Relaxed surfaces of SnSbSrLaO7 (Imma)

Miller indices refer to the conventional cell with roughly a = 7.5 Å, b = 7.5 Å, c = 10.6 Å. A slab's termination, or an adsorbate's site, needn't be the most stable one. Unless it was free, the lattice is the bulk crystal's, which may come from another functional.

A (011) slab (4 La, 28 O, 4 Sb, 4 Sn and 4 Sr atoms), relaxed in r2SCAN with the first 19 atoms held:
44
Lattice="7.5473 0 0 3.7466 6.5517 0 0 0 27.9146" pbc="T T F"
Sn 1.861 1.08 12.012
Sb 5.635 1.08 12.012
Sb 3.734 4.355 12.012
Sr 7.508 4.355 12.012
O 9.822 5.698 12.425
O 7.47 1.718 12.457
O 5.199 5.632 12.457
O 2.194 1.273 14.031
O 5.249 1.283 13.957
O 3.719 3.92 13.957
O 7.429 4.309 14.365
Sn 3.722 2.159 15.081
La 7.496 2.159 15.081
La 5.595 5.435 15.081
Sr 9.369 5.435 15.081
O 0.015 0.009 15.797
O 5.25 3.046 16.131
O 3.725 0.398 16.204
O 2.195 3.036 16.204
O 5.334 5.729 8.01
O 3.658 2.145 8.137
O 9.714 5.684 8.052
La 7.478 6.549 8.803
Sr 5.532 3.341 8.94
La 1.995 3.384 8.972
Sn 3.763 6.406 9.018
O 7.569 4.294 9.57
O 1.434 1.018 9.99
O 6.075 0.947 10.06
O 3.773 4.706 10.111
O 3.797 0.438 11.523
O 5.19 3.015 11.613
O 2.269 3.09 11.577
O 5.904 5.26 17.621
O 9.042 5.205 17.688
O 7.538 2.74 17.978
Sb 1.896 3.311 18.073
Sn 5.53 3.308 18.092
Sb 3.727 0.017 18.237
Sr 7.505 0.037 18.351
O 2.214 1.434 18.544
O 5.253 1.353 18.504
O 3.654 3.96 18.684
O 7.396 5.802 19.904

A (010) slab (6 La, 42 O, 6 Sb, 6 Sn and 6 Sr atoms), relaxed in r2SCAN:
66
Lattice="7.5742 0 0 0 10.6909 0 0 0 27.7112" pbc="T T F"
O 1.598 9.57 7.916
O 5.977 9.57 7.916
Sr 3.787 0.125 8.11
Sn 0 10.625 8.388
O 1.496 1.503 8.65
O 6.078 1.503 8.65
O 3.787 2.073 9.924
La 1.913 8.007 9.896
La 5.661 8.007 9.896
O 0 6.851 9.972
O 3.787 9.41 9.981
O 3.787 6.381 10.109
Sb 1.827 2.504 10.247
Sb 5.747 2.504 10.247
O 0 9.857 10.238
O 0 3.308 10.28
O 2.283 3.963 11.451
O 5.291 3.963 11.451
O 1.57 1.258 11.678
O 6.005 1.258 11.678
Sr 0 5.395 11.853
Sn 3.787 5.427 11.879
Sn 0 10.541 12.092
Sr 3.787 10.515 12.051
O 2.204 6.625 12.394
O 5.371 6.625 12.394
O 1.553 9.242 12.423
O 6.021 9.242 12.423
O 0 0.825 13.856
O 3.787 1.427 13.856
La 1.92 2.732 13.856
La 5.655 2.732 13.856
O 0 3.943 13.856
O 3.787 4.513 13.856
O 0 7.243 13.856
Sb 1.884 7.904 13.856
Sb 5.69 7.904 13.856
O 3.787 8.601 13.856
O 2.204 6.625 15.318
O 5.371 6.625 15.318
O 1.553 9.242 15.288
O 6.021 9.242 15.288
Sn 0 10.541 15.619
Sr 3.787 10.515 15.66
Sn 3.787 5.427 15.832
Sr 0 5.395 15.858
O 1.57 1.258 16.033
O 6.005 1.258 16.033
O 2.283 3.963 16.26
O 5.291 3.963 16.26
O 0 3.308 17.432
Sb 1.827 2.504 17.465
Sb 5.747 2.504 17.465
O 0 9.857 17.473
O 3.787 6.381 17.602
O 0 6.851 17.739
O 3.787 9.41 17.73
O 3.787 2.073 17.787
La 1.913 8.007 17.815
La 5.661 8.007 17.815
O 1.496 1.503 19.061
O 6.078 1.503 19.061
Sn 0 10.625 19.324
Sr 3.787 0.125 19.601
O 1.598 9.57 19.795
O 5.977 9.57 19.795

A (011) slab (4 La, 28 O, 4 Sb, 4 Sn and 4 Sr atoms), relaxed in r2SCAN with the first 18 atoms held:
44
Lattice="7.5473 0 0 3.7466 6.5517 0 0 0 26.4147" pbc="T T F"
Sn 0 0 11.334
La 3.774 0 11.334
La 1.873 3.276 11.334
Sr 5.647 3.276 11.334
O 7.587 4.401 12.05
O 1.528 0.887 12.384
O 6.02 0.877 12.457
O 3.749 4.791 12.457
O 3.799 0.442 13.957
O 5.194 3.013 13.99
O 2.269 3.079 13.957
Sn 1.861 1.08 14.403
Sb 5.635 1.08 14.403
Sb 3.734 4.355 14.403
Sr 7.508 4.355 14.403
O 7.47 1.718 14.848
O 5.199 5.632 14.848
O 9.822 5.698 14.816
O 1.428 0.828 7.684
O 6.031 0.857 7.726
O 3.738 4.81 7.726
Sr 3.745 2.173 8.029
Sb 7.516 2.112 8.249
Sb 5.565 5.476 8.249
Sn 9.464 5.49 8.327
O 6.036 3.501 8.411
O 9.001 3.495 8.484
O 7.502 6.078 8.484
O 7.535 1.753 10.166
O 5.262 5.671 10.166
O 9.755 5.659 10.3
O 3.685 2.138 10.384
O 5.252 1.269 16.301
O 3.709 3.929 16.301
O 2.176 1.262 16.363
O 7.43 4.31 16.765
Sn 3.713 2.154 17.509
La 7.513 2.166 17.588
La 5.61 5.447 17.588
Sr 9.389 5.446 17.587
O 0.064 0.037 18.277
O 3.68 0.302 18.377
O 2.089 3.045 18.377
O 5.33 3.092 18.354

A (100) slab (6 La, 42 O, 6 Sb, 6 Sn and 6 Sr atoms), relaxed in r2SCAN with the first 22 atoms held:
66
Lattice="7.4954 0 0 0 10.6909 0 0 0 25.4768" pbc="T T F"
O 4.162 3.979 11.607
O 7.081 3.979 11.607
O 0.414 6.712 11.607
O 3.334 6.712 11.607
La 1.874 2.673 11.976
Sb 5.622 2.673 11.976
Sb 1.874 8.018 11.976
La 5.622 8.018 11.976
O 4.162 1.366 12.345
O 7.081 1.366 12.345
O 0.414 9.324 12.345
O 3.334 9.324 12.345
Sn 0 0 13.87
Sn 3.748 0 13.87
O 1.874 0.844 13.87
O 5.622 3.392 13.87
O 1.874 3.92 13.87
Sr 0 5.345 13.87
Sr 3.748 5.345 13.87
O 5.622 6.771 13.87
O 1.874 7.299 13.87
O 5.622 9.847 13.87
O 4.113 1.616 7.767
O 7.13 1.616 7.767
O 0.365 9.075 7.767
O 3.382 9.075 7.767
La 1.874 2.813 8.15
La 5.622 7.878 8.15
Sb 5.622 2.659 8.359
Sb 1.874 8.032 8.359
O 4.212 4.039 8.58
O 7.031 4.039 8.58
O 0.464 6.652 8.58
O 3.283 6.652 8.58
Sr 0 0 9.793
Sr 3.748 0 9.793
O 1.874 1.529 9.88
O 5.622 9.162 9.88
O 1.874 4.452 10.08
Sn 0 5.345 10.073
Sn 3.748 5.345 10.073
O 5.622 6.239 10.08
O 5.622 1.872 10.151
O 1.874 8.819 10.151
O 4.119 1.349 15.359
O 7.124 1.349 15.359
O 0.372 9.342 15.359
O 3.376 9.342 15.359
La 1.874 2.529 15.795
Sb 5.622 2.556 15.79
Sb 1.874 8.135 15.79
La 5.622 8.162 15.795
O 4.117 3.946 16.113
O 7.126 3.946 16.113
O 0.369 6.745 16.113
O 3.379 6.745 16.113
Sn 0 5.345 17.45
Sn 3.748 5.345 17.45
O 1.874 1.427 17.638
O 5.622 1.895 17.574
O 1.874 8.796 17.574
O 5.622 9.264 17.638
Sr 0 0 17.692
Sr 3.748 0 17.692
O 1.874 4.859 18.038
O 5.622 5.832 18.038

A (112) slab (6 La, 42 O, 6 Sb, 6 Sn and 6 Sr atoms), relaxed in r2SCAN with the first 27 atoms held:
66
Lattice="7.5473 0 0 0.0787 10.6557 0 0 0 27.8097" pbc="T T F"
Sn 0 0 12.007
La 3.774 0 12.007
Sr 0.039 5.328 12.007
Sb 3.813 5.328 12.007
O 2.348 6.628 12.378
O 5.273 6.663 12.443
O 1.607 9.326 12.355
O 6.099 9.292 12.42
O 3.841 1.345 13.831
O 3.798 4.563 13.848
O 7.55 0.792 13.94
Sr 1.9 2.678 13.894
La 5.674 2.678 13.894
O 7.549 7.228 13.89
Sn 1.94 8.006 13.894
Sb 5.713 8.006 13.894
O 3.878 8.784 13.897
O 7.507 4.01 13.957
O 6.154 9.348 15.345
O 2.272 6.685 15.433
O 5.328 6.719 15.367
O 1.531 9.384 15.409
Sr 3.761 0.028 15.781
Sb 7.535 0.028 15.781
Sn 3.801 5.356 15.781
La 7.574 5.356 15.781
O 5.329 4.026 16.128
O 5.49 6.337 7.822
O 2.218 6.316 7.861
La 0.045 5.234 8.162
Sn 3.868 5.319 8.345
O 2.323 3.777 8.646
O 5.328 3.798 8.574
O 0.085 6.481 9.92
O 0.08 3.258 9.961
Sr 5.736 8.055 9.998
La 1.873 8.119 10.063
O 3.74 1.872 10.23
Sb 1.988 2.742 10.228
Sn 5.61 2.719 10.193
O 3.845 6.056 10.219
O 3.731 9.278 10.192
O 0.123 9.751 10.18
O 1.522 1.406 11.573
O 6.025 1.369 11.623
O 2.311 4.031 11.637
O 5.289 4.038 11.684
O 2.233 4.02 16.127
O 1.465 1.397 16.198
O 6.066 1.365 16.156
O 3.722 1.882 17.533
Sb 1.973 2.741 17.543
Sn 5.592 2.707 17.597
O 3.811 6.098 17.644
O 0.076 9.923 17.566
O 0.096 6.503 17.736
La 1.9 8.152 17.7
O 3.706 9.226 17.677
Sr 5.722 8.081 17.787
O 0.062 3.209 17.883
O 2.363 3.834 19.089
O 5.238 3.823 19.209
Sb 3.873 5.331 19.413
Sr 0.064 5.17 19.679
O 5.369 6.345 19.99
O 2.353 6.254 20.072

A (301) slab (10 La, 70 O, 10 Sb, 10 Sn and 10 Sr atoms), relaxed in r2SCAN with the first 44 atoms held:
110
Lattice="7.4954 0 0 -3.7477 16.4774 0 0 0 27.8045" pbc="T T F"
O 5.622 6.894 11.639
Sn 0 6.073 11.833
Sn 3.748 6.073 11.833
Sb -1.874 14.311 11.833
La 1.874 14.311 11.833
O 1.874 5.251 12.027
O -0.414 13.125 12.493
O 4.162 13.125 12.493
O 5.622 2.772 12.613
O 1.874 2.258 12.734
O 0.414 7.753 13.003
O 3.334 7.753 13.003
Sr 0 0.87 13.062
Sr 3.748 0.87 13.062
La -1.874 9.109 13.062
Sb 1.874 9.109 13.062
O 0.414 10.465 13.121
O 3.334 10.465 13.121
O 1.874 15.96 13.39
O -1.874 15.447 13.511
O -0.414 5.093 13.631
O 4.162 5.093 13.631
O 1.874 12.967 14.097
La 1.874 3.907 14.291
Sb 5.622 3.907 14.291
Sn 0 12.146 14.291
Sn 3.748 12.146 14.291
O -1.874 11.324 14.485
O -0.414 2.72 14.95
O 4.162 2.72 14.95
O 1.874 8.844 15.07
O -1.874 8.331 15.191
Sr 0 6.943 15.519
Sr 3.748 6.943 15.519
O -0.414 13.826 15.46
O 4.162 13.826 15.46
Sb -1.874 15.182 15.519
La 1.874 15.182 15.519
O 0.414 0.061 15.578
O 3.334 0.061 15.578
O 1.874 5.556 15.847
O 5.622 5.042 15.968
O 0.414 11.166 16.088
O 3.334 11.166 16.088
O 5.622 6.561 7.771
O -0.365 12.516 7.872
O 4.112 12.516 7.872
La 1.874 13.631 8.005
O -3.314 15.066 8.134
O -0.434 15.066 8.134
Sr -0.158 5.016 8.228
Sr 3.906 5.016 8.228
Sb -1.874 13.635 8.245
O 1.874 3.996 8.472
O 5.622 3.292 8.679
O 0.41 9.274 8.754
O 3.338 9.274 8.754
La 5.622 8.223 9.163
O 1.874 0.882 9.288
O 1.874 15.832 9.318
Sn 0.074 0.033 9.489
Sn 3.674 0.033 9.489
Sb 1.874 8.316 9.54
O 0.479 6.94 9.984
O 3.269 6.94 9.984
O 1.874 12.839 10.005
O -1.874 13.239 10.161
Sr 0.007 11.231 10.381
Sr 3.741 11.231 10.381
La 1.874 3.12 10.509
O 4.165 1.655 10.562
O 7.078 1.655 10.562
Sb 5.622 3.059 10.588
O -0.394 4.377 10.716
O 4.142 4.377 10.716
O -1.874 9.911 10.854
O 1.874 9.463 11.113
O -3.364 15.467 11.19
O -0.384 15.467 11.19
O 1.874 2.616 16.543
Sn -0.002 1.756 16.766
Sn 3.75 1.756 16.766
La -1.874 10.091 16.819
Sb 1.874 10.057 16.819
O 5.622 0.925 16.975
O 0.391 8.783 17.477
O 3.356 8.783 17.477
O -1.874 14.815 17.463
O -0.197 6.018 17.753
O 3.945 6.018 17.753
O 1.874 14.555 17.788
O -0.421 3.442 17.947
O 4.169 3.442 17.947
La 1.874 4.64 17.901
Sb 5.622 4.778 17.95
Sr 0.036 12.935 18.181
Sr 3.711 12.935 18.181
O -1.874 11.656 18.277
O 1.874 11.172 18.379
O 0.464 0.798 18.5
O 3.284 0.798 18.5
Sn -0.084 7.54 18.995
Sn 3.832 7.54 18.995
Sb -1.874 15.953 19.031
O -1.874 8.483 19.179
La 1.874 16.167 19.199
O 1.874 7.025 19.54
O 5.622 5.759 19.661
O -3.397 15.086 19.849
O -0.351 15.086 19.849

A (101) slab (4 La, 28 O, 4 Sb, 4 Sn and 4 Sr atoms), relaxed in r2SCAN with the first 18 atoms held:
44
Lattice="7.4954 0 0 -3.7477 6.551 0 0 0 26.5277" pbc="T T F"
Sr 0 2.189 11.398
Sr 3.748 2.189 11.398
Sb -1.874 5.465 11.398
La 1.874 5.465 11.398
O 5.622 1.026 12.222
O 1.874 0.595 12.527
O -0.414 4.612 12.454
O 4.162 4.612 12.454
O 0.414 2.382 14.034
O 3.334 2.382 14.034
O 1.874 5.067 14
Sb 1.874 1.103 14.488
La 5.622 1.103 14.488
Sn 0 4.379 14.488
Sn 3.748 4.379 14.488
O -3.334 6.375 14.942
O -0.414 6.375 14.942
O -1.874 3.69 14.976
O 1.874 0.734 7.737
O -0.288 4.702 7.778
O 4.036 4.702 7.778
La 1.874 3.345 8.158
Sb -1.874 3.379 8.176
Sn 0.081 0.047 8.413
Sn 3.667 0.047 8.413
O 1.874 6.023 8.638
O -0.298 2.021 8.656
O 4.046 2.021 8.656
O -1.874 3.844 10.154
O 1.874 3.387 10.318
O -3.34 6.343 10.381
O -0.408 6.343 10.381
O 1.874 1.599 16.399
O 0.408 4.159 16.454
O 3.34 4.159 16.454
O 5.622 1.193 16.771
Sb 1.874 3.307 17.581
Sr 0.014 0.006 17.719
Sr 3.734 0.006 17.719
La -1.874 3.296 17.68
O -1.874 5.292 18.418
O 0.357 2.438 18.477
O 3.39 2.438 18.477
O 1.874 5.031 18.51

A (101) slab (16 La, 112 O, 16 Sb, 16 Sn and 16 Sr atoms), relaxed in r2SCAN with the first 76 atoms held:
176
Lattice="14.9908 0 0 -7.4954 13.1021 0 0 0 28.0737" pbc="T T F"
O -1.874 3.783 11.815
O 5.622 3.783 11.815
O -5.622 10.334 11.815
O 1.874 10.334 11.815
O -3.334 6.317 11.888
O -0.414 6.317 11.888
O 4.162 6.317 11.888
O 7.081 6.317 11.888
O -7.081 12.868 11.888
O -4.162 12.868 11.888
O 0.414 12.868 11.888
O 3.334 12.868 11.888
O 1.874 3.353 12.12
O 9.369 3.353 12.12
O -1.874 9.904 12.12
O 5.622 9.904 12.12
Sr 0 2.189 12.944
Sr 3.748 2.189 12.944
Sr 7.495 2.189 12.944
Sr 11.243 2.189 12.944
Sb -1.874 5.465 12.944
La 1.874 5.465 12.944
Sb 5.622 5.465 12.944
La 9.369 5.465 12.944
Sr -3.748 8.74 12.944
Sr 0 8.74 12.944
Sr 3.748 8.74 12.944
Sr 7.495 8.74 12.944
Sb -5.622 12.016 12.944
La -1.874 12.016 12.944
Sb 1.874 12.016 12.944
La 5.622 12.016 12.944
O 5.622 1.026 13.768
O 13.117 1.026 13.768
O 1.874 7.577 13.768
O 9.369 7.577 13.768
O -0.414 4.612 14
O 4.162 4.612 14
O 7.081 4.612 14
O 11.657 4.612 14
O -4.162 11.163 14
O 0.414 11.163 14
O 3.334 11.163 14
O 7.909 11.163 14
O 1.874 0.595 14.073
O 9.369 0.595 14.073
O -1.874 7.146 14.073
O 5.622 7.146 14.073
O 1.874 5.067 15.546
O 9.369 5.067 15.546
O -1.874 11.618 15.546
O 5.622 11.618 15.546
O 0.414 2.382 15.58
O 3.334 2.382 15.58
O 7.909 2.382 15.58
O 10.829 2.382 15.58
O -3.334 8.933 15.58
O -0.414 8.933 15.58
O 4.162 8.933 15.58
O 7.081 8.933 15.58
Sb 1.874 1.103 16.034
La 5.622 1.103 16.034
Sb 9.369 1.103 16.034
La 13.117 1.103 16.034
Sn 0 4.379 16.034
Sn 3.748 4.379 16.034
Sn 7.495 4.379 16.034
Sn 11.243 4.379 16.034
Sb -1.874 7.654 16.034
La 1.874 7.654 16.034
Sb 5.622 7.654 16.034
La 9.369 7.654 16.034
Sn -3.748 10.93 16.034
Sn 0 10.93 16.034
Sn 3.748 10.93 16.034
Sn 7.495 10.93 16.034
O 5.553 2.318 8.193
O 13.186 2.318 8.193
O 1.874 8.977 8.154
O 1.874 0.777 9.314
O 9.369 0.758 9.304
O -1.866 7.306 9.311
O 5.614 7.306 9.311
O 7.141 4.583 9.442
O 11.598 4.583 9.442
O -4.081 11.222 9.416
O 7.828 11.222 9.416
O -0.347 4.624 9.471
O 4.095 4.624 9.471
O 0.338 11.178 9.482
O 3.41 11.178 9.482
Sb -1.855 3.26 9.789
La 1.874 3.33 9.832
Sb 5.602 3.26 9.789
La 9.369 3.282 9.829
Sb 1.874 9.837 9.788
La -1.798 9.878 9.824
La 5.546 9.878 9.824
Sn 0.046 0.108 9.927
Sn 3.702 0.108 9.927
Sn 7.565 0.056 9.939
Sn 11.173 0.056 9.939
Sn -3.643 6.527 9.925
Sn 7.391 6.527 9.925
Sn -0.064 6.593 9.935
Sn 3.812 6.593 9.935
Sb -5.622 9.966 9.863
O 1.874 5.969 10.127
O 9.369 5.955 10.082
O -4.097 8.547 10.122
O 7.845 8.547 10.122
O -1.871 12.513 10.146
O 5.619 12.513 10.146
O -0.284 2.048 10.44
O 4.032 2.048 10.44
O 7.203 2.023 10.391
O 11.535 2.023 10.391
O 0.288 8.574 10.388
O 3.459 8.574 10.388
O -3.371 6.399 16.438
O 7.119 6.399 16.438
O 1.874 10.207 16.442
O 0.394 12.938 16.391
O 3.353 12.938 16.391
O -1.899 3.7 16.495
O 5.646 3.7 16.495
O -0.441 6.39 16.467
O 4.189 6.39 16.467
O -5.622 10.199 16.458
O -7.083 12.89 16.46
O -4.16 12.89 16.46
O 1.874 1.574 17.944
O 9.369 1.456 17.96
O 0.395 4.164 17.997
O 3.352 4.164 17.997
O -1.965 8.195 17.994
O 5.713 8.195 17.994
O -0.295 10.809 18.007
O 4.042 10.809 18.007
O 8.009 4.238 18.051
O 10.73 4.238 18.051
O -3.37 10.543 18.05
O 7.118 10.543 18.05
O 5.648 1.15 18.315
O 13.091 1.15 18.315
O 1.874 7.749 18.312
O 9.369 7.72 18.498
Sr -3.605 6.488 18.949
Sr 7.352 6.488 18.949
Sb 9.369 3.076 19.016
La -5.622 10.038 18.979
Sb -1.676 9.974 19.035
Sb 5.424 9.974 19.035
Sb 1.874 3.316 19.165
Sr 0.035 0.09 19.317
Sr 3.713 0.09 19.317
La -1.77 3.29 19.265
La 5.518 3.29 19.265
Sr 0.048 6.493 19.32
Sr 3.699 6.493 19.32
La 1.874 9.839 19.286
Sr 7.474 0.018 19.382
Sr 11.264 0.018 19.382
O -1.916 5.353 19.943
O 5.663 5.353 19.943
O 0.352 2.446 20.047
O 3.396 2.446 20.047
O -5.622 11.844 19.978
O 1.874 11.865 19.967
O 7.882 2.515 20.077
O 10.856 2.515 20.077
O 1.874 5.021 20.099
O -0.436 8.954 20.068
O 4.184 8.954 20.068
O -1.981 11.492 20.13
O 5.728 11.492 20.13
